Relaxed structures from a DFT study of one Ag atom on free-standing pristine monolayer 1T-TiS2

They can include metastable forms and reference structures, such as a clean host or a free molecule. Learned potentials proposed many of the starting structures, and made any amorphous part.

A slab (1 Ag, 32 S and 16 Ti atoms), relaxed in r2SCAN+rVV10:
49
Lattice="13.645 0 0 -6.8225 11.8169 0 0 0 17" pbc="T T F"
S 0.855 2.452 6.338
S 4.284 2.462 6.338
S 11.071 2.463 6.339
S -0.854 5.412 6.322
S 2.565 5.412 6.322
S 5.981 5.398 6.338
S 9.377 5.4 6.338
S -2.562 8.371 6.335
S 0.854 8.375 6.321
S 4.273 8.371 6.337
S 7.679 8.357 6.325
S -4.251 11.327 6.324
S -0.84 11.337 6.337
S 2.55 11.338 6.337
S 5.963 11.329 6.323
S 7.677 2.46 6.358
Ti 7.667 10.336 7.627
Ti 2.588 1.509 7.725
Ti 12.761 1.513 7.723
Ti -2.558 4.436 7.747
Ti 0.85 4.448 7.724
Ti 4.254 4.431 7.75
Ti 5.955 7.337 7.727
Ti 9.39 7.343 7.726
Ti -0.851 7.386 7.72
Ti 2.552 7.384 7.722
Ti 0.844 10.334 7.747
Ti -2.523 10.36 7.724
Ti 4.214 10.358 7.721
Ti 5.981 1.486 7.777
Ti 9.365 1.487 7.775
Ti 7.671 4.421 7.777
S 0.847 0.539 9.147
S -0.857 3.456 9.148
S 2.552 3.456 9.149
S -2.557 6.403 9.148
S 0.847 6.404 9.139
S 4.251 6.403 9.149
S -4.229 9.336 9.147
S 5.927 9.337 9.144
S -0.852 9.353 9.147
S 2.549 9.354 9.147
S 4.251 0.491 9.158
S 7.669 0.489 9.174
S 11.086 0.491 9.154
S 5.957 3.453 9.176
S 9.382 3.453 9.175
S 7.669 6.41 9.158
Ag 7.674 10.337 10.679

A slab (1 Ag, 32 S and 16 Ti atoms), relaxed in r2SCAN+rVV10:
49
Lattice="13.645 0 0 -6.8225 11.8169 0 0 0 17" pbc="T T F"
S 0.872 2.462 6.303
S 4.279 2.468 6.311
S 7.664 2.469 6.31
S 11.075 2.463 6.299
S -0.849 5.415 6.298
S 2.566 5.412 6.307
S 5.974 5.401 6.311
S 9.379 5.413 6.306
S -2.555 8.368 6.297
S 0.855 8.37 6.298
S 4.273 8.353 6.304
S 7.673 8.354 6.3
S -4.25 11.335 6.3
S -0.85 11.329 6.306
S 2.552 11.335 6.299
S 5.973 11.324 6.299
Ti -5.944 10.319 7.65
Ti 4.229 10.325 7.649
Ti -0.851 1.516 7.651
Ti 2.604 1.509 7.707
Ti 5.967 1.476 7.74
Ti 9.33 1.508 7.697
Ti -2.561 4.447 7.706
Ti 4.256 4.433 7.741
Ti 7.676 4.438 7.739
Ti 0.85 4.452 7.71
Ti 5.965 7.327 7.71
Ti -4.254 7.383 7.706
Ti -0.857 7.39 7.703
Ti 2.545 7.382 7.709
Ti -2.554 10.339 7.705
Ti 0.835 10.333 7.708
S 0.87 0.507 9.114
S 4.261 0.491 9.131
S 7.669 0.494 9.127
S 11.055 0.509 9.113
S -0.858 3.443 9.111
S 5.965 3.45 9.142
S 2.552 3.454 9.131
S 9.378 3.452 9.127
S -2.561 6.406 9.122
S 0.844 6.406 9.123
S 4.254 6.404 9.132
S 7.675 6.404 9.131
S 5.968 9.333 9.115
S -4.275 9.362 9.111
S -0.858 9.356 9.122
S 2.56 9.363 9.111
Ag 5.96 11.33 10.703

A slab (1 Ag, 32 S and 16 Ti atoms), relaxed in r2SCAN+rVV10:
49
Lattice="13.645 0 0 -6.8225 11.8169 0 0 0 17" pbc="T T F"
S 0.856 2.42 6.298
S 4.279 2.432 6.303
S 7.677 2.426 6.309
S 11.079 2.432 6.304
S -0.867 5.376 6.303
S 2.581 5.376 6.306
S 5.986 5.378 6.314
S 9.369 5.38 6.312
S -2.561 8.326 6.307
S 0.856 8.328 6.3
S 4.272 8.325 6.307
S 7.679 8.313 6.311
S -4.264 11.268 6.297
S -0.849 11.283 6.297
S 2.56 11.283 6.299
S 5.978 11.267 6.301
Ti 2.585 1.418 7.649
Ti 12.757 1.417 7.648
Ti 0.85 4.43 7.647
Ti 5.975 1.432 7.707
Ti 9.363 1.428 7.71
Ti 4.31 4.422 7.714
Ti 7.67 4.388 7.746
Ti 11.031 4.422 7.704
Ti 5.965 7.346 7.741
Ti -0.855 7.364 7.711
Ti 2.557 7.363 7.711
Ti 9.38 7.351 7.739
Ti 7.67 10.243 7.707
Ti -2.552 10.298 7.705
Ti 0.848 10.302 7.703
Ti 4.249 10.292 7.709
S 0.85 0.43 9.114
S 4.252 0.458 9.111
S 7.67 0.451 9.124
S 11.09 0.459 9.112
S -0.879 3.424 9.111
S 2.574 3.421 9.114
S 5.966 3.403 9.135
S 9.375 3.405 9.131
S -2.563 6.367 9.129
S 0.847 6.355 9.112
S 4.258 6.369 9.134
S 7.67 6.365 9.144
S -4.265 9.319 9.13
S -0.855 9.32 9.123
S 2.551 9.32 9.124
S 5.961 9.318 9.131
Ag 0.844 2.434 10.703

A slab (32 S and 16 Ti atoms), relaxed in r2SCAN+rVV10:
48
Lattice="13.645 0 0 -6.8225 11.8169 0 0 0 17" pbc="T T F"
S 0.851 2.461 7.094
S 4.262 2.463 7.094
S 7.673 2.462 7.094
S 11.085 2.463 7.094
S -0.854 5.417 7.093
S 2.557 5.416 7.093
S 5.969 5.418 7.094
S 9.379 5.417 7.094
S -2.562 8.371 7.094
S 0.851 8.373 7.093
S 4.262 8.37 7.094
S 7.673 8.372 7.095
S -4.264 11.326 7.095
S -0.855 11.325 7.095
S 2.558 11.326 7.095
S 5.968 11.325 7.095
Ti -0.851 1.481 8.501
Ti 2.554 1.478 8.501
Ti 5.97 1.479 8.5
Ti 9.379 1.478 8.5
Ti 0.85 4.438 8.499
Ti 4.26 4.428 8.499
Ti 7.672 4.435 8.5
Ti 11.082 4.431 8.499
Ti -4.264 7.388 8.501
Ti -0.856 7.388 8.498
Ti 2.559 7.389 8.498
Ti 5.966 7.385 8.501
Ti -2.565 10.345 8.502
Ti 0.846 10.339 8.499
Ti 4.259 10.345 8.501
Ti 7.667 10.337 8.5
S 0.85 0.495 9.907
S 4.262 0.492 9.906
S 7.673 0.494 9.906
S 11.083 0.493 9.906
S -0.855 3.448 9.905
S 2.557 3.449 9.905
S 5.968 3.447 9.906
S 9.38 3.448 9.906
S -2.56 6.403 9.905
S 0.85 6.401 9.904
S 4.261 6.403 9.905
S 7.673 6.4 9.906
S -4.266 9.356 9.907
S -0.853 9.356 9.905
S 2.556 9.355 9.905
S 5.969 9.356 9.907
